Relaxed structures from a DFT study of C on Si's site at the 30° Shockley partial in Si (Fd-3m)

They can include metastable forms and reference structures, such as a clean host or a free molecule. Learned potentials proposed many of the starting structures, and made any amorphous part.

The defect in the dipole's cell (CSi575), relaxed in r2SCAN:
576
Lattice="20.5541 -18.8822 0.9265 19.5229 18.8822 -0.7957 0 0 15.3992" pbc="T T T"
Si 11.992 9.032 -0.319
Si 16.503 5.889 -0.151
Si 25.386 6.671 -0.181
Si 25.367 9.016 -0.184
Si 14.232 9.816 -0.202
Si 27.587 9.778 -0.241
Si 14.255 12.186 -0.179
Si 16.557 3.532 -0.085
Si 23.273 3.53 -0.052
Si 23.181 5.88 -0.123
Si 18.729 6.667 -0.123
Si 18.708 9.024 -0.138
Si 20.933 9.805 -0.134
Si 20.94 12.162 -0.105
Si 23.161 12.946 -0.131
Si 16.499 12.957 -0.116
Si 23.193 15.302 -0.064
Si 21.053 2.743 -0.035
Si 16.554 15.317 -0.041
Si 18.798 16.107 -0.016
Si 12.381 -0.415 0.141
Si 18.924 -0.395 0.084
Si 14.554 0.387 0.068
Si 21.132 0.389 0.065
Si 12.424 -2.784 0.267
Si 25.761 -2.741 0.25
Si 28.088 -6.654 0.402
Si 10.29 -6.045 0.439
Si 10.285 -3.735 0.438
Si 30.325 -3.435 0.443
Si 30.323 -5.828 0.503
Si 8.059 -6.762 0.568
Si 5.879 -2.781 0.673
Si 32.584 -2.682 0.835
Si 5.951 -0.398 0.85
Si 3.786 0.406 0.941
Si 39.546 -0.407 1.068
Si 37.355 0.401 1.122
Si 4.058 2.762 1.162
Si 6.329 3.528 1.242
Si 32.799 -0.325 1.284
Si 6.375 5.894 1.318
Si 33.008 3.618 1.498
Si 33.129 5.946 1.491
Si 8.625 6.649 1.517
Si 10.875 9.845 1.578
Si 9.186 -0.629 1.718
Si 10.95 2.692 1.68
Si 13.137 5.88 1.68
Si 26.511 5.9 1.728
Si 28.735 6.628 1.663
Si 15.357 9.033 1.736
Si 28.712 8.989 1.666
Si 13.176 3.516 1.761
Si 26.634 3.559 1.816
Si 19.848 5.88 1.811
Si 15.368 6.67 1.758
Si 22.065 6.662 1.801
Si 22.041 9.015 1.787
Si 17.59 9.811 1.783
Si 24.257 9.795 1.751
Si 24.256 12.143 1.776
Si 17.606 12.172 1.812
Si 19.836 12.953 1.829
Si 28.833 -0.369 1.942
Si 24.5 0.399 1.943
Si 17.689 2.743 1.863
Si 24.418 2.749 1.882
Si 30.737 2.99 1.925
Si 19.909 3.526 1.868
Si 19.884 15.311 1.902
Si 22.111 16.105 1.884
Si 15.6 -0.402 2.042
Si 22.291 -0.393 1.98
Si 11.246 0.365 2.037
Si 17.806 0.39 2.004
Si 17.953 -16.112 2.096
Si 20.181 -15.318 2.077
Si 20.186 -3.532 2.114
Si 15.726 -2.757 2.129
Si 22.405 -2.745 2.119
Si 20.237 -12.96 2.15
Si 15.818 -12.159 2.207
Si 22.468 -12.177 2.167
Si 15.817 -9.813 2.232
Si 22.487 -9.817 2.197
Si 18.034 -9.026 2.194
Si 24.719 -9.036 2.244
Si 18.017 -6.673 2.181
Si 24.712 -6.672 2.222
Si 13.569 -5.914 2.245
Si 20.236 -5.887 2.17
Si 13.528 -3.559 2.194
Si 26.907 -3.517 2.217
Si 26.942 -5.882 2.3
Si 9.171 -2.889 2.328
Si 29.127 -2.695 2.299
Si 30.861 0.666 2.279
Si 29.2 -9.849 2.401
Si 11.387 -9.079 2.353
Si 11.375 -6.739 2.374
Si 31.449 -6.652 2.462
Si 6.948 -5.969 2.501
Si 6.963 -3.628 2.547
Si 33.695 -5.887 2.661
Si 33.733 -3.516 2.739
Si 7.255 0.361 2.698
Si 36.006 -2.766 2.817
Si 2.713 -0.408 2.86
Si 0.521 0.399 2.913
Si 36.279 -0.411 3.039
Si 34.119 0.407 3.129
Si 7.475 2.703 3.151
Si 34.191 2.785 3.311
Si 31.97 6.633 3.427
Si 9.747 3.432 3.536
C 29.795 3.699 3.548
Si 29.793 5.658 3.541
Si 9.752 5.825 3.476
Si 11.992 9.033 3.531
Si 11.988 6.65 3.577
Si 14.229 9.82 3.648
Si 27.589 9.793 3.585
Si 14.322 2.736 3.728
Si 27.965 2.918 3.681
Si 16.497 5.885 3.699
Si 23.191 5.881 3.722
Si 18.724 6.665 3.727
Si 25.403 6.667 3.67
Si 18.707 9.023 3.71
Si 25.372 9.016 3.663
Si 20.932 9.806 3.715
Si 14.249 12.192 3.672
Si 20.945 12.164 3.742
Si 23.169 12.948 3.716
Si 16.493 12.959 3.74
Si 27.774 0.505 3.837
Si 21.042 2.741 3.8
Si 16.55 3.526 3.766
Si 23.254 3.528 3.774
Si 16.542 15.319 3.818
Si 23.214 15.306 3.78
Si 18.784 16.108 3.84
Si 18.96 -0.399 3.919
Si 25.587 -0.33 3.912
Si 14.441 0.385 3.949
Si 21.167 0.388 3.898
Si 21.265 -16.115 3.997
Si 16.878 -15.305 4.043
Si 23.51 -15.323 4.022
Si 19.056 -2.754 4.027
Si 12.228 -0.431 4.047
Si 16.92 -12.951 4.111
Si 23.573 -12.963 4.095
Si 19.139 -12.166 4.085
Si 19.149 -9.808 4.114
Si 21.375 -9.023 4.118
Si 21.362 -6.663 4.103
Si 16.892 -5.907 4.105
Si 23.59 -5.875 4.131
Si 16.846 -3.55 4.052
Si 23.552 -3.51 4.065
Si 12.416 -2.778 4.123
Si 25.779 -2.697 4.104
Si 25.816 -12.187 4.161
Si 12.47 -9.897 4.246
Si 25.843 -9.818 4.182
Si 14.685 -9.069 4.166
Si 14.68 -6.709 4.156
Si 28.084 -9.037 4.299
Si 28.093 -6.655 4.251
Si 10.246 -5.921 4.293
Si 30.331 -5.833 4.349
Si 10.226 -3.56 4.3
Si 30.342 -3.442 4.286
Si 8.051 -6.74 4.408
Si 5.92 -2.8 4.514
Si 6.13 -0.436 4.637
Si 32.615 -2.701 4.66
Si 3.922 0.388 4.745
Si 30.91 0.662 4.71
Si 32.965 -0.358 5.025
Si 39.485 -0.405 4.957
Si 37.291 0.4 5.022
Si 4.077 2.754 5.003
Si 30.772 2.988 5.103
Si 6.342 3.518 5.077
Si 33.044 3.624 5.209
Si 6.383 5.887 5.16
Si 33.141 5.953 5.32
Si 8.63 6.647 5.363
Si 10.874 9.845 5.428
Si 10.922 2.679 5.545
Si 13.127 5.87 5.533
Si 28.729 6.627 5.452
Si 28.71 8.987 5.469
Si 13.16 3.501 5.616
Si 26.637 3.553 5.583
Si 26.509 5.895 5.597
Si 15.362 6.663 5.608
Si 22.067 6.662 5.644
Si 15.355 9.028 5.583
Si 22.04 9.014 5.635
Si 17.589 9.806 5.632
Si 24.256 9.792 5.598
Si 24.252 12.141 5.628
Si 28.998 -0.34 5.699
Si 17.693 2.745 5.708
Si 24.413 2.752 5.677
Si 19.912 3.527 5.712
Si 19.85 5.881 5.656
Si 17.609 12.166 5.658
Si 19.84 12.952 5.675
Si 19.892 15.31 5.744
Si 22.121 16.106 5.724
Si 15.635 -0.403 5.846
Si 17.832 0.392 5.823
Si 24.463 0.402 5.827
Si 20.17 -15.317 5.937
Si 22.263 -0.394 5.851
Si 17.938 -16.112 5.955
Si 20.233 -12.959 6.004
Si 15.826 -12.153 6.049
Si 22.463 -12.172 6.02
Si 22.487 -9.811 6.047
Si 18.036 -9.024 6.042
Si 18.016 -6.672 6.032
Si 20.234 -5.887 6.021
Si 13.535 -3.563 6.04
Si 20.183 -3.532 5.963
Si 15.732 -2.758 5.969
Si 22.401 -2.746 5.969
Si 11.09 0.346 5.987
Si 15.82 -9.808 6.079
Si 24.721 -9.029 6.094
Si 24.719 -6.664 6.07
Si 13.574 -5.918 6.083
Si 26.953 -5.869 6.145
Si 26.927 -3.498 6.062
Si 29.16 -2.676 6.135
Si 29.201 -9.851 6.25
Si 11.386 -9.084 6.17
Si 11.379 -6.745 6.169
Si 31.445 -6.652 6.315
Si 9.144 -2.879 6.306
Si 6.941 -5.971 6.354
Si 6.945 -3.632 6.426
Si 33.688 -5.887 6.516
Si 33.723 -3.515 6.599
Si 35.988 -2.759 6.677
Si 2.773 -0.406 6.657
Si 0.579 0.399 6.722
Si 7.09 0.39 6.652
Si 36.141 -0.394 6.933
Si 9.141 -0.625 6.961
Si 33.931 0.427 7.045
Si 7.444 2.721 7.022
Si 34.08 2.789 7.138
Si 29.847 3.556 7.288
Si 9.745 5.83 7.331
Si 32.026 6.713 7.269
Si 9.731 3.441 7.393
Si 29.825 5.904 7.385
Si 11.984 6.65 7.428
Si 11.992 9.031 7.38
Si 27.586 9.777 7.41
Si 27.667 2.779 7.548
Si 16.502 5.89 7.547
Si 25.387 6.668 7.522
Si 25.369 9.013 7.511
Si 14.232 9.815 7.496
Si 14.256 12.184 7.516
Si 27.856 0.433 7.634
Si 14.335 2.735 7.574
Si 21.051 2.743 7.64
Si 16.556 3.533 7.613
Si 23.27 3.53 7.603
Si 23.18 5.881 7.571
Si 18.729 6.667 7.575
Si 18.708 9.025 7.561
Si 20.933 9.805 7.565
Si 20.939 12.162 7.594
Si 23.16 12.946 7.567
Si 16.5 12.956 7.584
Si 23.192 15.302 7.634
Si 25.645 -0.388 7.73
Si 16.555 15.315 7.658
Si 18.798 16.108 7.684
Si 21.278 -16.115 7.84
Si 12.381 -0.415 7.839
Si 18.924 -0.395 7.779
Si 14.553 0.387 7.766
Si 21.13 0.39 7.756
Si 16.805 -15.317 7.879
Si 23.521 -15.325 7.862
Si 23.578 -12.965 7.939
Si 19.124 -12.176 7.936
Si 16.845 -3.537 7.903
Si 23.537 -3.531 7.911
Si 19.054 -2.748 7.877
Si 25.763 -2.739 7.95
Si 16.899 -12.961 7.962
Si 25.821 -12.193 8.005
Si 19.141 -9.818 7.963
Si 25.844 -9.823 8.029
Si 14.706 -9.035 8.015
Si 21.367 -9.032 7.968
Si 14.684 -6.685 8.008
Si 21.356 -6.674 7.951
Si 16.895 -5.891 7.956
Si 23.583 -5.89 7.979
Si 12.423 -2.784 7.964
Si 12.494 -9.824 8.094
Si 28.083 -9.038 8.147
Si 28.088 -6.656 8.101
Si 10.29 -6.045 8.132
Si 10.285 -3.735 8.134
Si 30.33 -3.439 8.143
Si 8.059 -6.763 8.241
Si 30.323 -5.832 8.202
Si 5.878 -2.781 8.371
Si 32.598 -2.713 8.532
Si 5.95 -0.398 8.55
Si 3.784 0.406 8.641
Si 39.543 -0.406 8.767
Si 37.35 0.398 8.818
Si 4.054 2.762 8.864
Si 6.326 3.528 8.944
Si 32.813 -0.374 8.984
Si 6.374 5.893 9.019
Si 33.099 3.61 9.134
Si 33.127 5.948 9.179
Si 8.624 6.648 9.217
Si 30.894 2.874 9.303
Si 28.703 6.71 9.311
Si 28.692 9.046 9.331
Si 10.875 9.843 9.278
Si 9.186 -0.63 9.417
Si 10.952 2.692 9.38
Si 13.138 5.88 9.38
Si 26.506 5.897 9.437
Si 15.357 9.035 9.436
Si 24.259 9.796 9.446
Si 24.359 2.746 9.548
Si 13.178 3.516 9.462
Si 26.555 3.546 9.482
Si 19.847 5.881 9.508
Si 15.369 6.671 9.458
Si 22.065 6.661 9.497
Si 22.043 9.014 9.484
Si 17.591 9.811 9.483
Si 24.257 12.143 9.473
Si 17.606 12.171 9.513
Si 19.837 12.953 9.529
Si 28.831 -0.374 9.643
Si 24.484 0.393 9.636
Si 17.694 2.746 9.557
Si 19.917 3.526 9.558
Si 19.884 15.311 9.602
Si 22.111 16.105 9.584
Si 15.602 -0.399 9.74
Si 22.279 -0.399 9.674
Si 11.247 0.364 9.736
Si 17.809 0.392 9.701
Si 17.923 -16.113 9.781
Si 20.16 -15.32 9.77
Si 20.231 -12.963 9.85
Si 20.181 -3.534 9.811
Si 15.729 -2.754 9.827
Si 22.399 -2.751 9.816
Si 15.816 -12.157 9.904
Si 22.463 -12.181 9.867
Si 15.82 -9.809 9.929
Si 22.483 -9.82 9.895
Si 18.036 -9.026 9.892
Si 24.716 -9.04 9.942
Si 18.016 -6.673 9.879
Si 24.708 -6.677 9.92
Si 13.572 -5.907 9.942
Si 20.234 -5.889 9.868
Si 13.53 -3.554 9.891
Si 26.903 -3.524 9.916
Si 11.389 -9.069 10.048
Si 26.94 -5.888 9.999
Si 9.172 -2.891 10.026
Si 29.126 -2.701 9.998
Si 30.888 0.625 9.961
Si 29.199 -9.85 10.101
Si 11.377 -6.731 10.07
Si 31.449 -6.656 10.162
Si 6.951 -5.978 10.19
Si 6.966 -3.635 10.241
Si 33.698 -5.902 10.362
Si 33.742 -3.538 10.439
Si 7.255 0.359 10.398
Si 36.01 -2.772 10.518
Si 2.71 -0.407 10.559
Si 0.517 0.398 10.612
Si 36.283 -0.417 10.739
Si 34.118 0.383 10.832
Si 7.475 2.702 10.851
Si 34.18 2.763 11.012
Si 32.026 6.715 11.126
Si 9.747 3.431 11.236
Si 29.796 3.703 11.246
Si 9.752 5.824 11.176
Si 29.79 6.012 11.244
Si 11.992 9.032 11.232
Si 11.988 6.65 11.277
Si 27.585 9.804 11.284
Si 14.328 2.737 11.428
Si 27.656 2.768 11.408
Si 16.498 5.885 11.399
Si 23.185 5.882 11.421
Si 18.726 6.664 11.426
Si 25.394 6.674 11.369
Si 18.71 9.023 11.41
Si 25.371 9.023 11.363
Si 14.23 9.818 11.351
Si 20.936 9.804 11.414
Si 14.25 12.19 11.378
Si 20.948 12.163 11.442
Si 23.171 12.947 11.415
Si 16.494 12.957 11.441
Si 27.695 0.402 11.538
Si 21.035 2.743 11.499
Si 16.559 3.527 11.466
Si 23.242 3.529 11.473
Si 16.542 15.317 11.52
Si 23.216 15.305 11.479
Si 18.783 16.108 11.541
Si 18.961 -0.395 11.618
Si 25.525 -0.399 11.61
Si 14.444 0.386 11.648
Si 21.166 0.39 11.597
Si 21.246 -16.114 11.695
Si 16.864 -15.315 11.746
Si 23.498 -15.324 11.721
Si 19.06 -2.749 11.726
Si 12.23 -0.43 11.747
Si 16.909 -12.959 11.812
Si 23.569 -12.965 11.795
Si 19.13 -12.173 11.785
Si 19.142 -9.816 11.814
Si 21.367 -9.034 11.818
Si 21.35 -6.677 11.803
Si 16.904 -5.892 11.805
Si 23.576 -5.898 11.83
Si 16.851 -3.539 11.752
Si 23.526 -3.541 11.764
Si 12.418 -2.776 11.823
Si 25.745 -2.745 11.803
Si 25.813 -12.189 11.86
Si 12.509 -9.837 11.945
Si 25.84 -9.821 11.882
Si 14.713 -9.03 11.865
Si 14.694 -6.681 11.856
Si 28.081 -9.04 11.998
Si 28.091 -6.659 11.95
Si 10.247 -5.92 11.993
Si 30.329 -5.838 12.048
Si 10.227 -3.558 12
Si 30.342 -3.45 11.986
Si 8.049 -6.733 12.107
Si 5.924 -2.81 12.214
Si 6.131 -0.442 12.336
Si 32.624 -2.731 12.359
Si 3.923 0.385 12.444
Si 30.932 0.624 12.422
Si 32.978 -0.401 12.729
Si 39.484 -0.405 12.659
Si 37.289 0.398 12.725
Si 4.074 2.752 12.699
Si 6.34 3.517 12.774
Si 6.383 5.887 12.859
Si 33.119 3.615 12.964
Si 33.134 5.951 13.03
Si 30.925 2.867 13.123
Si 8.629 6.646 13.062
Si 10.874 9.845 13.129
Si 10.924 2.678 13.244
Si 13.128 5.869 13.233
Si 28.698 6.714 13.203
Si 28.692 9.048 13.205
Si 13.163 3.5 13.315
Si 26.547 3.549 13.331
Si 26.501 5.899 13.29
Si 15.363 6.662 13.309
Si 22.067 6.66 13.347
Si 15.356 9.027 13.285
Si 22.042 9.013 13.337
Si 17.591 9.805 13.332
Si 24.258 9.795 13.3
Si 24.252 12.142 13.33
Si 28.986 -0.354 13.39
Si 17.701 2.747 13.413
Si 24.354 2.746 13.409
Si 19.922 3.527 13.422
Si 19.85 5.881 13.358
Si 17.611 12.166 13.359
Si 19.842 12.951 13.375
Si 19.893 15.309 13.444
Si 22.122 16.105 13.424
Si 15.638 -0.4 13.547
Si 17.835 0.393 13.525
Si 24.448 0.392 13.532
Si 20.155 -15.319 13.643
Si 22.252 -0.401 13.555
Si 17.917 -16.114 13.669
Si 20.227 -12.962 13.705
Si 22.459 -12.176 13.72
Si 22.483 -9.815 13.747
Si 18.037 -9.025 13.744
Si 18.014 -6.673 13.733
Si 20.231 -5.89 13.722
Si 13.537 -3.558 13.741
Si 20.178 -3.536 13.665
Si 15.735 -2.754 13.67
Si 22.394 -2.753 13.67
Si 11.091 0.345 13.687
Si 15.821 -12.155 13.752
Si 15.821 -9.807 13.78
Si 24.718 -9.034 13.795
Si 24.714 -6.67 13.77
Si 13.578 -5.91 13.786
Si 26.949 -5.877 13.845
Si 26.918 -3.509 13.762
Si 29.152 -2.686 13.832
Si 29.2 -9.851 13.95
Si 11.39 -9.072 13.875
Si 11.381 -6.736 13.873
Si 31.444 -6.652 14.017
Si 9.145 -2.88 14.007
Si 6.945 -5.981 14.064
Si 6.948 -3.639 14.13
Si 33.687 -5.887 14.223
Si 33.72 -3.514 14.311
Si 35.986 -2.758 14.379
Si 2.774 -0.407 14.356
Si 0.581 0.398 14.422
Si 7.09 0.388 14.35
Si 36.143 -0.393 14.638
Si 9.142 -0.627 14.661
Si 33.934 0.432 14.742
Si 7.444 2.72 14.719
Si 34.086 2.794 14.908
Si 9.745 5.83 15.03
Si 32.026 6.712 14.98
Si 9.731 3.441 15.091
Si 29.824 5.907 15.089
Si 11.984 6.651 15.128
Si 27.663 2.775 15.25
Si 29.848 3.559 15.177
Si 27.853 0.428 15.331
Si 14.336 2.735 15.274
Si 25.643 -0.391 15.428
Si 21.28 -16.115 15.538
Si 16.811 -15.317 15.622
Si 23.523 -15.325 15.56
Si 23.579 -12.965 15.638
Si 19.124 -12.176 15.638
Si 16.845 -3.537 15.605
Si 23.535 -3.533 15.612
Si 19.054 -2.749 15.58
Si 16.899 -12.961 15.666
Si 25.822 -12.193 15.704
Si 19.141 -9.818 15.665
Si 25.844 -9.822 15.73
Si 14.706 -9.035 15.716
Si 21.367 -9.032 15.669
Si 14.684 -6.685 15.709
Si 21.355 -6.674 15.653
Si 16.895 -5.891 15.658
Si 23.582 -5.891 15.68
Si 12.494 -9.825 15.796
Si 28.083 -9.037 15.847
